Relaxed structures from a DFT study of the reaction Ir(cyclo[CCH2CH2CHCHCH2CH2CH])* → Ir* + cyclo[CCH2CH2CHCHCH2CH2CH]* on Ir(111) precovered with 3.9 O per nm²

They can include metastable forms and reference structures, such as a clean host or a free molecule. Learned potentials proposed many of the starting structures, and made any amorphous part.

A slab (Ir96O4), relaxed in rev-vdW-DF2 with the first 64 atoms held:
100
Lattice="10.9144 0 0 -5.4572 9.4522 0 0 0 30" pbc="T T F"
Ir 1.364 0.788 6
Ir 4.093 0.788 6
Ir 6.822 0.788 6
Ir 9.55 0.788 6
Ir 0 3.151 6
Ir 2.729 3.151 6
Ir 5.457 3.151 6
Ir 8.186 3.151 6
Ir -1.364 5.514 6
Ir 1.364 5.514 6
Ir 4.093 5.514 6
Ir 6.822 5.514 6
Ir -2.729 7.877 6
Ir 0 7.877 6
Ir 2.729 7.877 6
Ir 5.457 7.877 6
Ir 0 0 8.228
Ir 2.729 0 8.228
Ir 5.457 0 8.228
Ir 8.186 0 8.228
Ir -1.364 2.363 8.228
Ir 1.364 2.363 8.228
Ir 4.093 2.363 8.228
Ir 6.822 2.363 8.228
Ir -2.729 4.726 8.228
Ir 0 4.726 8.228
Ir 2.729 4.726 8.228
Ir 5.457 4.726 8.228
Ir -4.093 7.089 8.228
Ir -1.364 7.089 8.228
Ir 1.364 7.089 8.228
Ir 4.093 7.089 8.228
Ir 0 1.575 10.456
Ir 2.729 1.575 10.456
Ir 5.457 1.575 10.456
Ir 8.186 1.575 10.456
Ir -1.364 3.938 10.456
Ir 1.364 3.938 10.456
Ir 4.093 3.938 10.456
Ir 6.822 3.938 10.456
Ir -2.729 6.301 10.456
Ir 0 6.301 10.456
Ir 2.729 6.301 10.456
Ir 5.457 6.301 10.456
Ir -4.093 8.665 10.456
Ir -1.364 8.665 10.456
Ir 1.364 8.665 10.456
Ir 4.093 8.665 10.456
Ir 1.364 0.788 12.684
Ir 4.093 0.788 12.684
Ir 6.822 0.788 12.684
Ir 9.55 0.788 12.684
Ir 0 3.151 12.684
Ir 2.729 3.151 12.684
Ir 5.457 3.151 12.684
Ir 8.186 3.151 12.684
Ir -1.364 5.514 12.684
Ir 1.364 5.514 12.684
Ir 4.093 5.514 12.684
Ir 6.822 5.514 12.684
Ir -2.729 7.877 12.684
Ir 0 7.877 12.684
Ir 2.729 7.877 12.684
Ir 5.457 7.877 12.684
Ir 10.91 0 14.872
Ir -1.349 2.348 14.902
Ir 4.083 2.345 14.901
Ir 1.367 2.381 14.903
Ir 6.827 2.355 14.888
Ir -2.725 4.723 14.887
Ir 0.006 4.731 14.874
Ir 2.731 4.727 14.877
Ir 5.462 4.743 14.901
Ir -4.091 7.104 14.912
Ir -1.352 7.084 14.908
Ir 1.367 7.12 14.931
Ir 4.084 7.081 14.911
Ir -2.737 9.445 14.911
Ir 0.029 9.438 14.93
Ir 2.719 9.425 14.952
Ir -0.013 1.628 17.139
Ir 2.771 1.599 17.126
Ir 5.447 1.611 17.064
Ir 8.222 1.598 17.064
Ir -1.395 3.909 17.079
Ir 4.145 3.911 17.07
Ir 6.832 3.937 17.07
Ir 1.37 3.951 17.119
Ir 5.474 6.244 17.133
Ir -2.681 6.263 17.076
Ir -0.032 6.28 17.144
Ir 2.746 6.259 17.12
Ir -1.356 8.631 17.076
Ir 4.108 8.654 17.124
Ir -4.034 8.626 17.209
Ir 1.375 8.693 17.229
O 1.385 0.867 18.422
O 1.362 5.509 18.44
O 5.426 7.81 18.438
O 1.357 8.707 18.998
